Relaxed structures from a DFT study of these cases:
- SiH4 adsorbed on amorphous HfO2 with 6.7 OH per nm²
- the reaction SiH4 → SiH3* + H* on amorphous HfO2 with 6.7 OH per nm²
- the reaction O-H* + SiH4 → O-SiH3* + H2 on amorphous HfO2 with 6.7 OH per nm²

They can include metastable forms and reference structures, such as a clean host or a free molecule. Learned potentials proposed many of the starting structures, and made any amorphous part.

A slab (H18Hf28O63Si), relaxed in r2SCAN+rVV10 with the first 49 atoms held:
110
Lattice="11.0452 0 0 -0.3012 10.8186 0 0 0 30" pbc="T T F"
H 3.936 6.808 6
O 4.146 7.474 6.655
H 0.503 1.544 7.021
H 2.618 3.776 7.006
O 1.034 0.885 7.479
O 1.971 3.436 7.627
H 6.892 8.544 7.691
O 1.544 9.102 7.87
O 9.528 8.735 8.066
Hf 3.057 7.979 8.209
H 4.377 10.627 8.22
O 2.018 6.307 8.3
O 4.565 9.685 8.312
O 6.901 8.256 8.61
Hf -0.088 9.996 8.558
O 10.165 4.413 8.75
Hf 2.333 1.742 8.914
O 4.261 1.958 8.916
Hf 1.026 4.792 8.981
H 6.879 6.044 8.958
O 9.872 0.572 9.287
O 6.962 5.309 9.578
O 7.57 2.533 9.751
Hf 8.725 8.243 9.782
O 1.72 0.124 9.932
Hf 5.617 9.168 10.042
O 1.548 3.061 10.13
Hf 8.717 4.309 10.109
O 3.958 7.954 10.117
Hf 5.618 2.347 10.356
O 9.403 6.454 10.39
O 10.53 9.066 10.431
O 5.564 0.263 10.567
Hf 8.797 1.012 10.78
O 7.66 9.826 10.836
O 0.983 5.385 10.872
O 5.046 4.194 10.951
O 6.887 7.56 10.973
O 9.74 2.813 11.216
Hf 6.206 5.764 11.69
O 1.466 8.172 11.661
Hf 0.732 10.249 11.7
Hf -0.152 6.857 11.828
Hf 0.517 3.438 11.92
O 7.726 4.499 11.956
O 4.279 2.08 12.061
O 6.846 1.814 12.203
Hf 3.387 7.977 12.179
O 5.192 9.052 12.168
O 9.954 0.162 12.262
O 0.98 1.473 12.331
O 4.175 6.113 12.33
O 2.796 10.175 12.549
Hf 5.156 0.3 12.635
O 10.293 5.041 12.59
Hf 7.383 8.7 12.747
Hf 4.027 4.004 12.765
O 9.404 8.091 12.79
O 2.093 3.868 13.159
O 6.734 6.887 13.469
O 6.688 10.46 13.5
Hf 7.479 3.122 13.614
O 5.772 4.238 13.613
O 0.447 9.9 13.725
O 0.387 6.871 13.918
Hf 10.786 1.063 13.98
O -0.07 3.155 14.197
O 3.015 8.106 14.241
O 8.857 1.721 14.262
O 4.423 0.161 14.528
Hf 10.22 5.15 14.575
O 8.279 4.693 14.807
Hf 10.156 8.591 14.751
O 7.945 8.765 14.839
Hf 2.245 10.084 14.755
H 5.794 4.861 14.931
O 3.198 5.196 15.017
O 1.575 1.22 15.055
O 6.565 1.864 15.107
Hf 7.912 0.13 15.157
Hf 1.857 3.322 15.16
O 3.896 2.857 15.312
Hf 7.415 6.692 15.377
Hf 1.926 6.799 15.373
O 9.636 10.52 15.395
O 9.455 6.834 15.617
O 0.741 5.043 15.812
O 5.877 5.306 15.849
O 0.989 8.618 15.86
Hf 4.925 1.318 16.091
H 10.574 2.409 16.74
O 3.106 10.673 16.706
O 6.208 10.667 16.692
Hf 4.18 4.666 16.804
O 6.625 7.651 16.949
H 6.116 9.734 16.966
O 2.947 6.45 17.17
O 2.338 3.584 17.251
H 6.036 7.147 17.53
H 2.506 10.712 17.455
O 5.038 2.799 17.618
H 1.665 4.165 17.626
H 8.853 1.026 17.692
Si 10.248 1.513 17.874
H 0.149 0.383 17.965
H 3.153 6.908 17.988
H 5.439 2.805 18.487
O 4.896 5.532 18.491
H 5.635 5.207 19.008
H 10.29 2.316 19.122

A slab (H18Hf28O63Si), relaxed in r2SCAN+rVV10 with the first 49 atoms held:
110
Lattice="11.0452 0 0 -0.3012 10.8186 0 0 0 30" pbc="T T F"
H 3.936 6.808 6
O 4.146 7.474 6.655
H 0.503 1.544 7.021
H 2.618 3.776 7.006
O 1.034 0.885 7.479
O 1.971 3.436 7.627
H 6.892 8.544 7.691
O 1.544 9.102 7.87
O 9.528 8.735 8.066
Hf 3.057 7.979 8.209
H 4.377 10.627 8.22
O 2.018 6.307 8.3
O 4.565 9.685 8.312
O 6.901 8.256 8.61
Hf -0.088 9.996 8.558
O 10.165 4.413 8.75
Hf 2.333 1.742 8.914
O 4.261 1.958 8.916
Hf 1.026 4.792 8.981
H 6.879 6.044 8.958
O 9.872 0.572 9.287
O 6.962 5.309 9.578
O 7.57 2.533 9.751
Hf 8.725 8.243 9.782
O 1.72 0.124 9.932
Hf 5.617 9.168 10.042
O 1.548 3.061 10.13
Hf 8.717 4.309 10.109
O 3.958 7.954 10.117
Hf 5.618 2.347 10.356
O 9.403 6.454 10.39
O 10.53 9.066 10.431
O 5.564 0.263 10.567
Hf 8.797 1.012 10.78
O 7.66 9.826 10.836
O 0.983 5.385 10.872
O 5.046 4.194 10.951
O 6.887 7.56 10.973
O 9.74 2.813 11.216
Hf 6.206 5.764 11.69
O 1.466 8.172 11.661
Hf 0.732 10.249 11.7
Hf -0.152 6.857 11.828
Hf 0.517 3.438 11.92
O 7.726 4.499 11.956
O 4.279 2.08 12.061
O 6.846 1.814 12.203
Hf 3.387 7.977 12.179
O 5.192 9.052 12.168
O 9.956 0.164 12.261
O 0.98 1.476 12.337
O 4.175 6.113 12.33
O 2.796 10.175 12.546
Hf 5.156 0.3 12.635
O 10.295 5.039 12.593
Hf 7.381 8.7 12.749
Hf 4.028 4.005 12.768
O 9.403 8.091 12.792
O 2.091 3.873 13.158
O 6.732 6.885 13.469
O 6.689 10.462 13.501
Hf 7.48 3.123 13.609
O 5.775 4.241 13.611
O 0.448 9.901 13.726
O 0.389 6.871 13.916
Hf 10.786 1.061 13.986
O -0.07 3.155 14.214
O 3.019 8.11 14.24
O 8.859 1.725 14.264
O 4.419 0.16 14.525
Hf 10.225 5.15 14.577
O 8.281 4.691 14.804
Hf 10.155 8.59 14.751
O 7.94 8.76 14.841
Hf 2.243 10.081 14.756
H 5.802 4.854 14.931
O 3.209 5.201 15.01
O 1.565 1.225 15.071
O 6.565 1.87 15.111
Hf 7.915 0.13 15.162
Hf 1.862 3.323 15.156
O 3.902 2.858 15.297
Hf 7.416 6.69 15.377
Hf 1.932 6.8 15.371
O 9.633 10.513 15.386
O 9.456 6.831 15.62
O 0.754 5.052 15.808
O 5.886 5.295 15.851
O 0.993 8.616 15.858
Hf 4.924 1.316 16.086
O 3.103 10.672 16.705
O 6.196 10.655 16.682
Hf 4.183 4.665 16.798
H 10.126 3.224 16.924
H 6.098 9.72 16.948
O 6.624 7.642 16.951
O 2.34 3.589 17.243
O 2.958 6.45 17.168
H 8.618 1.371 17.296
H 2.497 10.724 17.449
H 6.041 7.136 17.536
O 5.022 2.785 17.62
H 1.667 4.169 17.617
H 7.848 3.635 17.692
Si 9.013 2.724 17.762
H 3.159 6.909 17.986
H 5.326 2.785 18.528
O 4.906 5.514 18.492
H 5.659 5.182 18.983
H 9.479 2.589 19.163

A slab (H18Hf28O63Si), relaxed in r2SCAN+rVV10 with the first 49 atoms held:
110
Lattice="11.0452 0 0 -0.3012 10.8186 0 0 0 30" pbc="T T F"
H 3.936 6.808 6
O 4.146 7.474 6.655
H 0.503 1.544 7.021
H 2.618 3.776 7.006
O 1.034 0.885 7.479
O 1.971 3.436 7.627
H 6.892 8.544 7.691
O 1.544 9.102 7.87
O 9.528 8.735 8.066
Hf 3.057 7.979 8.209
H 4.377 10.627 8.22
O 2.018 6.307 8.3
O 4.565 9.685 8.312
O 6.901 8.256 8.61
Hf -0.088 9.996 8.558
O 10.165 4.413 8.75
Hf 2.333 1.742 8.914
O 4.261 1.958 8.916
Hf 1.026 4.792 8.981
H 6.879 6.044 8.958
O 9.872 0.572 9.287
O 6.962 5.309 9.578
O 7.57 2.533 9.751
Hf 8.725 8.243 9.782
O 1.72 0.124 9.932
Hf 5.617 9.168 10.042
O 1.548 3.061 10.13
Hf 8.717 4.309 10.109
O 3.958 7.954 10.117
Hf 5.618 2.347 10.356
O 9.403 6.454 10.39
O 10.53 9.066 10.431
O 5.564 0.263 10.567
Hf 8.797 1.012 10.78
O 7.66 9.826 10.836
O 0.983 5.385 10.872
O 5.046 4.194 10.951
O 6.887 7.56 10.973
O 9.74 2.813 11.216
Hf 6.206 5.764 11.69
O 1.466 8.172 11.661
Hf 0.732 10.249 11.7
Hf -0.152 6.857 11.828
Hf 0.517 3.438 11.92
O 7.726 4.499 11.956
O 4.279 2.08 12.061
O 6.846 1.814 12.203
Hf 3.387 7.977 12.179
O 5.192 9.052 12.168
O 9.955 0.164 12.261
O 0.98 1.476 12.337
O 4.174 6.113 12.329
O 2.795 10.175 12.546
Hf 5.156 0.3 12.635
O 10.295 5.039 12.593
Hf 7.381 8.701 12.749
Hf 4.027 4.005 12.767
O 9.404 8.091 12.792
O 2.091 3.872 13.158
O 6.733 6.885 13.468
O 6.689 10.461 13.502
Hf 7.48 3.123 13.609
O 5.774 4.241 13.61
O 0.447 9.902 13.727
O 0.389 6.871 13.917
Hf 10.785 1.061 13.987
O -0.07 3.155 14.214
O 3.02 8.11 14.24
O 8.858 1.726 14.264
O 4.418 0.161 14.525
Hf 10.225 5.149 14.577
O 8.282 4.691 14.803
Hf 10.155 8.59 14.752
O 7.941 8.76 14.84
Hf 2.243 10.081 14.756
H 5.802 4.855 14.928
O 3.209 5.2 15.011
O 1.566 1.225 15.071
O 6.564 1.869 15.109
Hf 7.914 0.131 15.162
Hf 1.862 3.323 15.157
O 3.901 2.858 15.301
Hf 7.416 6.69 15.377
Hf 1.933 6.799 15.372
O 9.632 10.515 15.389
O 9.457 6.831 15.621
O 0.754 5.051 15.808
O 5.886 5.295 15.849
O 0.993 8.615 15.858
Hf 4.924 1.314 16.087
O 3.104 10.67 16.705
O 6.194 10.65 16.68
Hf 4.185 4.663 16.798
H 10.12 3.189 16.882
H 6.099 9.715 16.944
O 6.623 7.641 16.95
O 2.341 3.588 17.244
O 2.959 6.448 17.168
H 8.525 1.419 17.314
H 2.498 10.72 17.449
H 6.039 7.133 17.534
O 5.025 2.785 17.62
H 1.669 4.17 17.618
H 7.886 3.723 17.702
Si 9.004 2.754 17.752
H 3.165 6.911 17.984
H 5.34 2.785 18.525
O 4.914 5.514 18.489
H 5.671 5.183 18.974
H 9.498 2.611 19.143

A slab (H18Hf28O63Si), relaxed in r2SCAN+rVV10 with the first 49 atoms held:
110
Lattice="11.0452 0 0 -0.3012 10.8186 0 0 0 30" pbc="T T F"
H 3.936 6.808 6
O 4.146 7.474 6.655
H 0.503 1.544 7.021
H 2.618 3.776 7.006
O 1.034 0.885 7.479
O 1.971 3.436 7.627
H 6.892 8.544 7.691
O 1.544 9.102 7.87
O 9.528 8.735 8.066
Hf 3.057 7.979 8.209
H 4.377 10.627 8.22
O 2.018 6.307 8.3
O 4.565 9.685 8.312
O 6.901 8.256 8.61
Hf -0.088 9.996 8.558
O 10.165 4.413 8.75
Hf 2.333 1.742 8.914
O 4.261 1.958 8.916
Hf 1.026 4.792 8.981
H 6.879 6.044 8.958
O 9.872 0.572 9.287
O 6.962 5.309 9.578
O 7.57 2.533 9.751
Hf 8.725 8.243 9.782
O 1.72 0.124 9.932
Hf 5.617 9.168 10.042
O 1.548 3.061 10.13
Hf 8.717 4.309 10.109
O 3.958 7.954 10.117
Hf 5.618 2.347 10.356
O 9.403 6.454 10.39
O 10.53 9.066 10.431
O 5.564 0.263 10.567
Hf 8.797 1.012 10.78
O 7.66 9.826 10.836
O 0.983 5.385 10.872
O 5.046 4.194 10.951
O 6.887 7.56 10.973
O 9.74 2.813 11.216
Hf 6.206 5.764 11.69
O 1.466 8.172 11.661
Hf 0.732 10.249 11.7
Hf -0.152 6.857 11.828
Hf 0.517 3.438 11.92
O 7.726 4.499 11.956
O 4.279 2.08 12.061
O 6.846 1.814 12.203
Hf 3.387 7.977 12.179
O 5.192 9.052 12.168
O 9.956 0.164 12.261
O 0.98 1.476 12.338
O 4.174 6.113 12.329
O 2.796 10.175 12.545
Hf 5.155 0.3 12.635
O 10.296 5.039 12.593
Hf 7.381 8.701 12.749
Hf 4.026 4.006 12.766
O 9.404 8.091 12.791
O 2.091 3.87 13.159
O 6.732 6.885 13.468
O 6.688 10.461 13.503
Hf 7.479 3.123 13.609
O 5.773 4.239 13.611
O 0.449 9.901 13.727
O 0.389 6.871 13.916
Hf 10.786 1.061 13.987
O -0.071 3.155 14.218
O 3.02 8.11 14.241
O 8.858 1.725 14.264
O 4.417 0.162 14.525
Hf 10.225 5.15 14.577
O 8.282 4.691 14.803
Hf 10.155 8.589 14.751
O 7.941 8.759 14.84
Hf 2.243 10.081 14.757
H 5.801 4.855 14.93
O 3.208 5.198 15.01
O 1.566 1.225 15.072
O 6.565 1.869 15.111
Hf 7.915 0.131 15.162
Hf 1.862 3.323 15.159
O 3.901 2.857 15.306
Hf 7.416 6.69 15.376
Hf 1.933 6.799 15.372
O 9.632 10.513 15.387
O 9.457 6.831 15.62
O 0.754 5.054 15.809
O 5.886 5.295 15.85
O 0.993 8.615 15.858
Hf 4.925 1.313 16.089
O 3.105 10.667 16.706
O 6.197 10.652 16.682
Hf 4.185 4.661 16.799
O 6.623 7.642 16.949
H 6.101 9.716 16.947
H 10.119 3.263 16.965
O 2.338 3.591 17.245
O 2.962 6.448 17.168
H 8.631 1.385 17.287
H 6.038 7.134 17.532
H 2.501 10.713 17.452
O 5.019 2.782 17.624
H 1.667 4.175 17.618
H 7.813 3.637 17.663
Si 8.987 2.744 17.767
H 3.168 6.911 17.983
H 5.339 2.786 18.526
O 4.915 5.512 18.489
H 5.672 5.181 18.975
H 9.411 2.613 19.182

A slab (H18Hf28O63Si), relaxed in r2SCAN+rVV10 with the first 49 atoms held:
110
Lattice="11.0452 0 0 -0.3012 10.8186 0 0 0 30" pbc="T T F"
H 3.936 6.808 6
O 4.146 7.474 6.655
H 0.503 1.544 7.021
H 2.618 3.776 7.006
O 1.034 0.885 7.479
O 1.971 3.436 7.627
H 6.892 8.544 7.691
O 1.544 9.102 7.87
O 9.528 8.735 8.066
Hf 3.057 7.979 8.209
H 4.377 10.627 8.22
O 2.018 6.307 8.3
O 4.565 9.685 8.312
O 6.901 8.256 8.61
Hf -0.088 9.996 8.558
O 10.165 4.413 8.75
Hf 2.333 1.742 8.914
O 4.261 1.958 8.916
Hf 1.026 4.792 8.981
H 6.879 6.044 8.958
O 9.872 0.572 9.287
O 6.962 5.309 9.578
O 7.57 2.533 9.751
Hf 8.725 8.243 9.782
O 1.72 0.124 9.932
Hf 5.617 9.168 10.042
O 1.548 3.061 10.13
Hf 8.717 4.309 10.109
O 3.958 7.954 10.117
Hf 5.618 2.347 10.356
O 9.403 6.454 10.39
O 10.53 9.066 10.431
O 5.564 0.263 10.567
Hf 8.797 1.012 10.78
O 7.66 9.826 10.836
O 0.983 5.385 10.872
O 5.046 4.194 10.951
O 6.887 7.56 10.973
O 9.74 2.813 11.216
Hf 6.206 5.764 11.69
O 1.466 8.172 11.661
Hf 0.732 10.249 11.7
Hf -0.152 6.857 11.828
Hf 0.517 3.438 11.92
O 7.726 4.499 11.956
O 4.279 2.08 12.061
O 6.846 1.814 12.203
Hf 3.387 7.977 12.179
O 5.192 9.052 12.168
O 9.955 0.161 12.261
O 0.98 1.473 12.332
O 4.175 6.113 12.33
O 2.795 10.173 12.547
Hf 5.157 0.3 12.635
O 10.293 5.041 12.59
Hf 7.383 8.702 12.748
Hf 4.027 4.005 12.766
O 9.404 8.091 12.791
O 2.092 3.87 13.159
O 6.735 6.887 13.469
O 6.688 10.46 13.503
Hf 7.48 3.122 13.613
O 5.773 4.239 13.612
O 0.446 9.901 13.726
O 0.387 6.871 13.918
Hf 10.785 1.062 13.981
O -0.07 3.155 14.198
O 3.016 8.107 14.242
O 8.857 1.72 14.257
O 4.417 0.162 14.524
Hf 10.222 5.15 14.574
O 8.281 4.691 14.808
Hf 10.156 8.591 14.753
O 7.946 8.765 14.84
Hf 2.243 10.083 14.754
H 5.8 4.857 14.929
O 3.202 5.198 15.014
O 1.571 1.222 15.059
O 6.564 1.864 15.109
Hf 7.912 0.131 15.163
Hf 1.859 3.321 15.158
O 3.898 2.858 15.307
Hf 7.415 6.692 15.376
Hf 1.928 6.798 15.373
O 9.637 10.521 15.399
O 9.455 6.833 15.619
O 0.744 5.043 15.811
O 5.882 5.301 15.848
O 0.989 8.616 15.86
Hf 4.923 1.315 16.089
O 6.184 10.645 16.673
O 3.097 10.675 16.705
H 10.598 2.44 16.767
Hf 4.183 4.664 16.799
O 6.613 7.652 16.941
H 6.089 9.707 16.933
O 2.341 3.587 17.249
O 2.953 6.448 17.169
H 8.577 1.269 17.371
H 2.487 10.731 17.445
H 6.025 7.146 17.522
O 5.034 2.792 17.617
H 1.669 4.173 17.618
Si 9.926 1.684 17.846
H 3.157 6.91 17.986
H 10.716 0.505 18.256
H 5.388 2.796 18.507
O 4.909 5.523 18.487
H 9.712 2.591 19.001
H 5.668 5.2 18.974

A slab (H18Hf28O63Si), relaxed in r2SCAN+rVV10 with the first 49 atoms held:
110
Lattice="11.0452 0 0 -0.3012 10.8186 0 0 0 30" pbc="T T F"
H 3.936 6.808 6
O 4.146 7.474 6.655
H 0.503 1.544 7.021
H 2.618 3.776 7.006
O 1.034 0.885 7.479
O 1.971 3.436 7.627
H 6.892 8.544 7.691
O 1.544 9.102 7.87
O 9.528 8.735 8.066
Hf 3.057 7.979 8.209
H 4.377 10.627 8.22
O 2.018 6.307 8.3
O 4.565 9.685 8.312
O 6.901 8.256 8.61
Hf -0.088 9.996 8.558
O 10.165 4.413 8.75
Hf 2.333 1.742 8.914
O 4.261 1.958 8.916
Hf 1.026 4.792 8.981
H 6.879 6.044 8.958
O 9.872 0.572 9.287
O 6.962 5.309 9.578
O 7.57 2.533 9.751
Hf 8.725 8.243 9.782
O 1.72 0.124 9.932
Hf 5.617 9.168 10.042
O 1.548 3.061 10.13
Hf 8.717 4.309 10.109
O 3.958 7.954 10.117
Hf 5.618 2.347 10.356
O 9.403 6.454 10.39
O 10.53 9.066 10.431
O 5.564 0.263 10.567
Hf 8.797 1.012 10.78
O 7.66 9.826 10.836
O 0.983 5.385 10.872
O 5.046 4.194 10.951
O 6.887 7.56 10.973
O 9.74 2.813 11.216
Hf 6.206 5.764 11.69
O 1.466 8.172 11.661
Hf 0.732 10.249 11.7
Hf -0.152 6.857 11.828
Hf 0.517 3.438 11.92
O 7.726 4.499 11.956
O 4.279 2.08 12.061
O 6.846 1.814 12.203
Hf 3.387 7.977 12.179
O 5.192 9.052 12.168
O 9.957 0.164 12.263
O 0.979 1.478 12.339
O 4.174 6.114 12.329
O 2.798 10.178 12.55
Hf 5.154 0.3 12.635
O 10.298 5.037 12.592
Hf 7.384 8.696 12.746
Hf 4.024 4.005 12.762
O 9.407 8.092 12.789
O 2.088 3.869 13.162
O 6.739 6.882 13.472
O 6.689 10.458 13.489
Hf 7.479 3.126 13.611
O 5.769 4.241 13.607
O 0.451 9.906 13.729
O 0.39 6.871 13.917
Hf 10.79 1.064 13.991
O -0.072 3.156 14.231
O 3.016 8.11 14.241
O 8.86 1.725 14.26
O 4.43 0.158 14.532
Hf 10.222 5.152 14.576
Hf 10.157 8.597 14.75
O 8.28 4.7 14.792
O 7.945 8.764 14.835
Hf 2.249 10.087 14.761
H 5.784 4.875 14.913
O 3.195 5.197 15.017
Hf 7.913 0.129 15.141
O 1.573 1.227 15.07
O 6.564 1.867 15.095
Hf 1.861 3.332 15.166
O 3.901 2.86 15.316
Hf 7.412 6.696 15.386
Hf 1.927 6.803 15.375
O 9.63 10.521 15.394
O 9.46 6.842 15.618
O 0.739 5.052 15.823
O 5.867 5.317 15.832
O 0.991 8.62 15.861
Hf 4.932 1.325 16.091
O 3.116 10.677 16.71
O 6.245 10.696 16.708
Hf 4.187 4.673 16.806
O 6.578 7.695 16.917
H 6.148 9.761 16.978
O 2.955 6.457 17.17
O 2.347 3.594 17.252
H 8.07 5.272 17.502
H 5.99 7.188 17.499
H 2.514 10.73 17.457
O 5.054 2.809 17.615
H 1.674 4.167 17.639
H 3.16 6.923 17.984
H 5.478 2.823 18.474
O 4.922 5.543 18.482
H 9.181 7.178 18.587
H 10.099 4.927 18.74
Si 8.861 5.741 18.67
H 5.666 5.219 18.992
H 8.041 5.469 19.881

A slab (H18Hf28O63Si), relaxed in r2SCAN+rVV10 with the first 49 atoms held:
110
Lattice="11.0452 0 0 -0.3012 10.8186 0 0 0 30" pbc="T T F"
H 3.936 6.808 6
O 4.146 7.474 6.655
H 0.503 1.544 7.021
H 2.618 3.776 7.006
O 1.034 0.885 7.479
O 1.971 3.436 7.627
H 6.892 8.544 7.691
O 1.544 9.102 7.87
O 9.528 8.735 8.066
Hf 3.057 7.979 8.209
H 4.377 10.627 8.22
O 2.018 6.307 8.3
O 4.565 9.685 8.312
O 6.901 8.256 8.61
Hf -0.088 9.996 8.558
O 10.165 4.413 8.75
Hf 2.333 1.742 8.914
O 4.261 1.958 8.916
Hf 1.026 4.792 8.981
H 6.879 6.044 8.958
O 9.872 0.572 9.287
O 6.962 5.309 9.578
O 7.57 2.533 9.751
Hf 8.725 8.243 9.782
O 1.72 0.124 9.932
Hf 5.617 9.168 10.042
O 1.548 3.061 10.13
Hf 8.717 4.309 10.109
O 3.958 7.954 10.117
Hf 5.618 2.347 10.356
O 9.403 6.454 10.39
O 10.53 9.066 10.431
O 5.564 0.263 10.567
Hf 8.797 1.012 10.78
O 7.66 9.826 10.836
O 0.983 5.385 10.872
O 5.046 4.194 10.951
O 6.887 7.56 10.973
O 9.74 2.813 11.216
Hf 6.206 5.764 11.69
O 1.466 8.172 11.661
Hf 0.732 10.249 11.7
Hf -0.152 6.857 11.828
Hf 0.517 3.438 11.92
O 7.726 4.499 11.956
O 4.279 2.08 12.061
O 6.846 1.814 12.203
Hf 3.387 7.977 12.179
O 5.192 9.052 12.168
O 9.953 0.171 12.251
O 0.978 1.479 12.335
O 4.175 6.116 12.332
O 2.793 10.168 12.54
Hf 5.189 0.299 12.647
O 10.291 5.041 12.582
Hf 4.023 3.997 12.763
O 9.393 8.101 12.826
Hf 7.371 8.719 12.776
O 2.084 3.884 13.165
O 6.765 6.87 13.457
Hf 7.466 3.11 13.61
O 5.774 4.273 13.598
O 6.676 10.442 13.568
O 0.448 9.895 13.719
O 0.408 6.852 13.908
Hf 10.766 1.06 13.976
O -0.084 3.159 14.205
O 3.017 8.118 14.249
O 8.848 1.739 14.303
O 4.387 0.187 14.508
Hf 10.254 5.141 14.565
Hf 2.234 10.088 14.742
O 8.283 4.728 14.776
H 5.747 4.964 14.832
Hf 10.159 8.591 14.765
O 3.208 5.232 15.002
O 7.885 8.692 14.951
O 1.541 1.241 15.057
O 6.516 1.898 15.057
Hf 1.851 3.317 15.155
Hf 7.917 0.191 15.286
O 3.886 2.908 15.27
Hf 7.485 6.626 15.324
O 9.623 10.487 15.312
Hf 1.927 6.811 15.373
O 9.5 6.809 15.625
O 0.759 5.038 15.819
O 5.841 5.411 15.766
O 0.977 8.612 15.859
Hf 4.883 1.328 16.071
Hf 4.19 4.69 16.744
O 3.027 10.727 16.679
O 6.017 10.715 16.716
H 8.409 0.55 17.21
O 2.383 3.602 17.24
O 2.982 6.457 17.171
O 6.925 7.121 17.352
H 2.424 10.768 17.425
O 5.077 2.854 17.57
H 1.702 4.155 17.639
H 6.189 6.573 17.842
H 7.172 7.922 17.842
H 3.202 6.963 17.957
Si 6.842 10.549 18.176
H 5.753 2.865 18.252
H 7.881 9.455 18.309
O 5.136 5.627 18.371
H 5.706 9.838 18.901
H 7.354 0.884 19.104
H 5.505 5.147 19.114

A slab (H16Hf28O63Si), relaxed in r2SCAN+rVV10 with the first 49 atoms held:
108
Lattice="11.0452 0 0 -0.3012 10.8186 0 0 0 30" pbc="T T F"
H 3.936 6.808 6
O 4.146 7.474 6.655
H 0.503 1.544 7.021
H 2.618 3.776 7.006
O 1.034 0.885 7.479
O 1.971 3.436 7.627
H 6.892 8.544 7.691
O 1.544 9.102 7.87
O 9.528 8.735 8.066
Hf 3.057 7.979 8.209
H 4.377 10.627 8.22
O 2.018 6.307 8.3
O 4.565 9.685 8.312
O 6.901 8.256 8.61
Hf -0.088 9.996 8.558
O 10.165 4.413 8.75
Hf 2.333 1.742 8.914
O 4.261 1.958 8.916
Hf 1.026 4.792 8.981
H 6.879 6.044 8.958
O 9.872 0.572 9.287
O 6.962 5.309 9.578
O 7.57 2.533 9.751
Hf 8.725 8.243 9.782
O 1.72 0.124 9.932
Hf 5.617 9.168 10.042
O 1.548 3.061 10.13
Hf 8.717 4.309 10.109
O 3.958 7.954 10.117
Hf 5.618 2.347 10.356
O 9.403 6.454 10.39
O 10.53 9.066 10.431
O 5.564 0.263 10.567
Hf 8.797 1.012 10.78
O 7.66 9.826 10.836
O 0.983 5.385 10.872
O 5.046 4.194 10.951
O 6.887 7.56 10.973
O 9.74 2.813 11.216
Hf 6.206 5.764 11.69
O 1.466 8.172 11.661
Hf 0.732 10.249 11.7
Hf -0.152 6.857 11.828
Hf 0.517 3.438 11.92
O 7.726 4.499 11.956
O 4.279 2.08 12.061
O 6.846 1.814 12.203
Hf 3.387 7.977 12.179
O 5.192 9.052 12.168
O 9.957 0.184 12.272
O 4.154 6.143 12.346
O 0.977 1.505 12.373
O 10.273 5.037 12.619
O 2.776 10.201 12.572
Hf 5.146 0.314 12.662
Hf 4.005 3.948 12.776
O 9.439 8.089 12.834
Hf 7.382 8.698 12.757
O 2.035 4.019 13.146
O 6.758 6.908 13.468
O 6.692 10.465 13.498
Hf 7.419 3.156 13.596
O 5.779 4.378 13.558
O 0.431 9.916 13.735
Hf 10.754 1.076 14.008
O 0.465 6.774 13.969
O 8.837 1.782 14.29
O -0.029 3.183 14.35
O 3.068 8.148 14.276
O 3.881 2.747 14.541
O 4.459 0.123 14.568
Hf 10.213 5.11 14.592
O 8.282 4.73 14.827
Hf 10.142 8.638 14.781
Hf 2.257 10.155 14.768
H 5.674 5.058 14.869
O 7.923 8.767 14.873
O 6.474 1.933 14.995
O 1.567 1.198 15.065
Hf 1.999 3.258 15.132
Hf 7.822 0.213 15.162
O 3.07 5.188 15.184
Hf 7.454 6.735 15.41
Hf 1.982 6.926 15.36
O 9.571 10.551 15.39
O 9.517 6.838 15.62
O 5.753 5.511 15.783
O 0.987 8.672 15.868
Hf 4.706 1.609 16.003
O 0.637 5.003 16.168
O 3.373 0.033 16.718
O 6.427 0.154 16.717
O 3.066 3.084 16.892
Hf 4.194 4.82 16.925
H 6.475 3.321 17.056
O 6.898 7.502 17.145
O 5.544 3.152 17.229
O 2.876 6.564 17.239
H 5.95 10.135 17.164
H 2.706 0.256 17.376
H 6.28 7.068 17.748
H 9.825 4.507 17.83
Si 0.135 5.12 17.757
H 3.003 7.065 18.049
H 0.063 6.537 18.171
H 1.065 4.361 18.621
O 4.804 5.612 18.665
H 5.356 5.098 19.259
